Relaxed structures: P21/m TaSe3(001) on Pnma NiSi(001)

3 cells of TaSe3(001) on 6 of NiSi(001), with [100] along [010]; the film is strained by +1.1% and −3.1% in the plane and +1.5% along its normal. The learned potential PET-MAD placed the film on the substrate, for up to three pairs of terminations. DFT then relaxed up to 6 Å on each side of the interface, with the rest of the substrate held and the rest of the film rigid, and the same atoms of each slab alone.

The interface (60 Ni, 72 Se, 60 Si and 24 Ta atoms), relaxed in r2SCAN+rVV10:
216
Lattice="9.9855 0 0 0 10.218 0 0 0 46.08" pbc="T T F"
Si 2.498 0.936 6.502
Si 5.826 0.936 6.502
Si 9.155 0.936 6.502
Si 2.498 6.045 6.502
Si 5.826 6.045 6.502
Si 9.155 6.045 6.502
Ni 0.832 2.421 6.918
Ni 4.16 2.421 6.918
Ni 7.489 2.421 6.918
Ni 0.832 7.53 6.918
Ni 4.16 7.53 6.918
Ni 7.489 7.53 6.918
Ni 0.833 5.022 7.581
Ni 4.161 5.022 7.581
Ni 7.49 5.022 7.581
Ni 0.833 10.131 7.581
Ni 4.161 10.131 7.581
Ni 7.49 10.131 7.581
Si 2.496 3.463 8.056
Si 5.825 3.463 8.056
Si 9.153 3.463 8.056
Si 2.496 8.572 8.056
Si 5.825 8.572 8.056
Si 9.153 8.572 8.056
Si 0.832 1.612 9.073
Si 4.161 1.612 9.073
Si 7.489 1.612 9.073
Si 0.832 6.721 9.073
Si 4.161 6.721 9.073
Si 7.489 6.721 9.073
Ni 2.496 0.024 9.628
Ni 5.825 0.024 9.628
Ni 9.153 0.024 9.628
Ni 2.496 5.133 9.628
Ni 5.825 5.133 9.628
Ni 9.153 5.133 9.628
Ni 2.496 2.599 10.289
Ni 5.825 2.599 10.289
Ni 9.153 2.599 10.289
Ni 2.496 7.708 10.289
Ni 5.825 7.708 10.289
Ni 9.153 7.708 10.289
Si 0.833 4.193 10.886
Si 4.161 4.193 10.886
Si 7.49 4.193 10.886
Si 0.833 9.302 10.886
Si 4.161 9.302 10.886
Si 7.49 9.302 10.886
Si 2.496 0.914 11.8
Si 5.825 0.914 11.8
Si 9.153 0.914 11.8
Si 2.496 6.023 11.8
Si 5.825 6.023 11.8
Si 9.153 6.023 11.8
Ni 0.832 2.513 12.389
Ni 4.161 2.513 12.389
Ni 7.489 2.513 12.389
Ni 0.832 7.622 12.389
Ni 4.161 7.622 12.389
Ni 7.489 7.622 12.389
Ni 0.832 5.068 13.071
Ni 4.161 5.068 13.071
Ni 7.489 5.068 13.071
Ni 0.832 10.177 13.071
Ni 4.161 10.177 13.071
Ni 7.489 10.177 13.071
Si 2.496 3.469 13.66
Si 5.825 3.469 13.66
Si 9.153 3.469 13.66
Si 2.496 8.578 13.66
Si 5.825 8.578 13.66
Si 9.153 8.578 13.66
Si 0.804 1.635 14.64
Si 4.192 1.632 14.577
Si 7.502 1.645 14.552
Si 0.805 6.742 14.571
Si 4.148 6.738 14.582
Si 7.504 6.764 14.629
Ni 2.473 5.151 15.13
Ni 2.513 0.043 15.199
Ni 5.863 0.028 15.152
Ni 9.119 0.019 15.228
Ni 9.137 5.143 15.241
Ni 5.852 5.155 15.23
Ni 2.551 2.54 15.8
Ni 5.879 2.62 15.795
Ni 2.445 7.725 15.789
Ni 9.059 2.588 15.892
Ni 5.769 7.643 15.85
Ni 9.225 7.684 15.931
Si 0.851 4.104 16.397
Si 4.152 4.177 16.39
Si 7.46 9.191 16.439
Si 4.178 9.301 16.433
Si 7.471 4.276 16.537
Si 0.862 9.346 16.461
Si 5.936 0.892 17.292
Si 2.37 5.994 17.262
Si 2.659 0.927 17.488
Si 8.937 0.989 17.586
Si 5.62 6.06 17.619
Si 9.357 6.065 17.635
Ni 0.882 2.345 17.758
Ni 4.375 2.484 17.836
Ni 7.442 7.462 17.881
Ni 3.842 7.635 17.866
Ni 7.242 2.579 18.025
Ni 1.14 7.7 18.082
Ni 0.792 0 18.537
Ni 3.78 4.916 18.538
Si 9.161 8.647 18.542
Si 9.202 3.488 18.631
Ni 1.134 4.719 18.627
Ni 4.465 10.154 18.641
Ni 7.531 5.068 18.69
Ni 7.241 9.896 18.677
Si 5.655 8.222 19.029
Si 5.675 3.848 19.075
Si 2.59 2.952 19.218
Si 2.596 9.041 19.299
Se 1.292 7.412 20.727
Se 1.071 0.578 20.836
Se 4.625 0.684 21.016
Se 1.046 4.238 20.999
Se 4.804 7.5 21.226
Se 4.72 4.066 21.258
Se 7.631 5.731 21.279
Se 7.623 9.278 21.315
Se 7.601 2.377 21.396
Ta 2.772 2.367 21.849
Ta 2.829 9.179 21.933
Ta 2.869 5.805 21.97
Ta 6.799 7.503 23.112
Ta 6.782 0.681 23.171
Ta 6.798 4.097 23.171
Se 1.882 0.679 23.615
Se 1.896 7.463 23.632
Se 1.956 4.063 23.658
Se 8.67 2.39 23.825
Se 8.684 5.804 23.836
Se 4.882 2.373 23.864
Se 4.911 5.809 23.898
Se 4.899 9.199 23.884
Se 8.671 9.206 23.85
Se 6.665 0.688 25.943
Se 6.665 4.093 25.943
Se 6.665 7.5 25.943
Se 2.855 0.692 26.077
Se 2.855 4.098 26.077
Se 2.855 7.504 26.077
Se 9.55 2.404 26.361
Se 9.55 5.81 26.361
Se 9.55 9.216 26.361
Ta 4.796 2.4 26.648
Ta 4.796 5.806 26.648
Ta 4.796 9.212 26.648
Ta 8.572 0.697 28.082
Ta 8.572 4.103 28.082
Ta 8.572 7.509 28.082
Se 3.848 0.742 28.389
Se 3.848 4.148 28.389
Se 3.848 7.554 28.389
Se 6.646 2.395 28.679
Se 6.646 5.801 28.679
Se 6.646 9.207 28.679
Se 0.258 2.397 29.182
Se 0.258 5.803 29.182
Se 0.258 9.209 29.182
Se 8.238 0.701 30.9
Se 8.238 4.107 30.9
Se 8.238 7.513 30.9
Se 1.845 0.696 31.405
Se 1.845 4.102 31.405
Se 1.845 7.508 31.405
Se 4.647 2.357 31.693
Se 4.647 5.763 31.693
Se 4.647 9.169 31.693
Ta 9.905 2.402 32.008
Ta 9.905 5.808 32.008
Ta 9.905 9.214 32.008
Ta 3.693 0.699 33.434
Ta 3.693 4.105 33.434
Ta 3.693 7.511 33.434
Se 8.923 0.689 33.731
Se 8.923 4.095 33.731
Se 8.923 7.501 33.731
Se 5.629 2.411 34.005
Se 5.629 5.817 34.005
Se 5.629 9.223 34.005
Se 1.824 2.403 34.142
Se 1.824 5.809 34.142
Se 1.824 9.215 34.142
Se 3.633 0.706 36.177
Se 3.633 4.112 36.177
Se 3.633 7.518 36.177
Se 9.808 0.704 36.373
Se 9.808 4.11 36.373
Se 9.808 7.516 36.373
Se 6.567 2.415 36.536
Se 6.567 5.821 36.536
Se 6.567 9.227 36.536
Ta 1.773 2.41 36.893
Ta 1.773 5.816 36.893
Ta 1.773 9.222 36.893
Ta 5.567 0.712 38.232
Ta 5.567 4.118 38.232
Ta 5.567 7.524 38.232
Se 0.83 0.707 38.635
Se 0.83 4.113 38.635
Se 0.83 7.519 38.635
Se 3.654 2.411 38.916
Se 3.654 5.817 38.916
Se 3.654 9.223 38.916
Se 6.787 2.419 39.698
Se 6.787 5.825 39.698
Se 6.787 9.231 39.698

The strained slab of P21/m TaSe3(001) alone (72 Se and 24 Ta atoms), relaxed in r2SCAN+rVV10:
96
Lattice="9.9855 0 0 0 10.218 0 0 0 33.6" pbc="T T F"
Se 1.736 0.709 7.151
Se 1.736 4.115 7.151
Se 1.736 7.521 7.151
Se 4.845 0.711 7.938
Se 4.845 4.116 7.938
Se 4.845 7.522 7.938
Se 7.629 2.416 8.199
Se 7.629 5.821 8.199
Se 7.629 9.227 8.199
Ta 2.945 2.414 8.616
Ta 2.945 5.82 8.616
Ta 2.945 9.226 8.616
Ta 6.742 0.713 9.942
Ta 6.742 4.119 9.942
Ta 6.742 7.525 9.942
Se 1.939 0.706 10.313
Se 1.939 4.112 10.313
Se 1.939 7.518 10.313
Se 8.66 2.418 10.52
Se 8.66 5.824 10.52
Se 8.66 9.23 10.52
Se 4.869 2.416 10.672
Se 4.869 5.822 10.672
Se 4.869 9.228 10.672
Se 6.651 0.714 12.706
Se 6.651 4.12 12.706
Se 6.651 7.526 12.706
Se 2.841 0.718 12.839
Se 2.841 4.124 12.839
Se 2.841 7.53 12.839
Se 9.536 2.43 13.124
Se 9.536 5.836 13.124
Se 9.536 9.242 13.124
Ta 4.782 2.427 13.411
Ta 4.782 5.833 13.411
Ta 4.782 9.239 13.411
Ta 8.557 0.723 14.845
Ta 8.557 4.129 14.845
Ta 8.557 7.535 14.845
Se 3.834 0.768 15.152
Se 3.834 4.174 15.152
Se 3.834 7.58 15.152
Se 6.632 2.422 15.442
Se 6.632 5.828 15.442
Se 6.632 9.234 15.442
Se 0.244 2.423 15.945
Se 0.244 5.829 15.945
Se 0.244 9.235 15.945
Se 8.224 0.728 17.663
Se 8.224 4.134 17.663
Se 8.224 7.54 17.663
Se 1.831 0.723 18.168
Se 1.831 4.128 18.168
Se 1.831 7.535 18.168
Se 4.633 2.384 18.456
Se 4.633 5.79 18.456
Se 4.633 9.196 18.456
Ta 9.891 2.429 18.77
Ta 9.891 5.835 18.77
Ta 9.891 9.241 18.77
Ta 3.679 0.726 20.197
Ta 3.679 4.131 20.197
Ta 3.679 7.537 20.197
Se 8.909 0.716 20.494
Se 8.909 4.122 20.494
Se 8.909 7.528 20.494
Se 5.615 2.438 20.768
Se 5.615 5.844 20.768
Se 5.615 9.25 20.768
Se 1.81 2.43 20.904
Se 1.81 5.835 20.904
Se 1.81 9.242 20.904
Se 3.619 0.733 22.94
Se 3.619 4.139 22.94
Se 3.619 7.545 22.94
Se 9.794 0.73 23.136
Se 9.794 4.136 23.136
Se 9.794 7.543 23.136
Se 6.553 2.442 23.299
Se 6.553 5.848 23.299
Se 6.553 9.254 23.299
Ta 1.759 2.436 23.656
Ta 1.759 5.842 23.656
Ta 1.759 9.248 23.656
Ta 5.553 0.738 24.995
Ta 5.553 4.144 24.995
Ta 5.553 7.55 24.995
Se 0.815 0.734 25.398
Se 0.815 4.14 25.398
Se 0.815 7.546 25.398
Se 3.64 2.438 25.679
Se 3.64 5.844 25.679
Se 3.64 9.25 25.679
Se 6.773 2.446 26.461
Se 6.773 5.852 26.461
Se 6.773 9.258 26.461
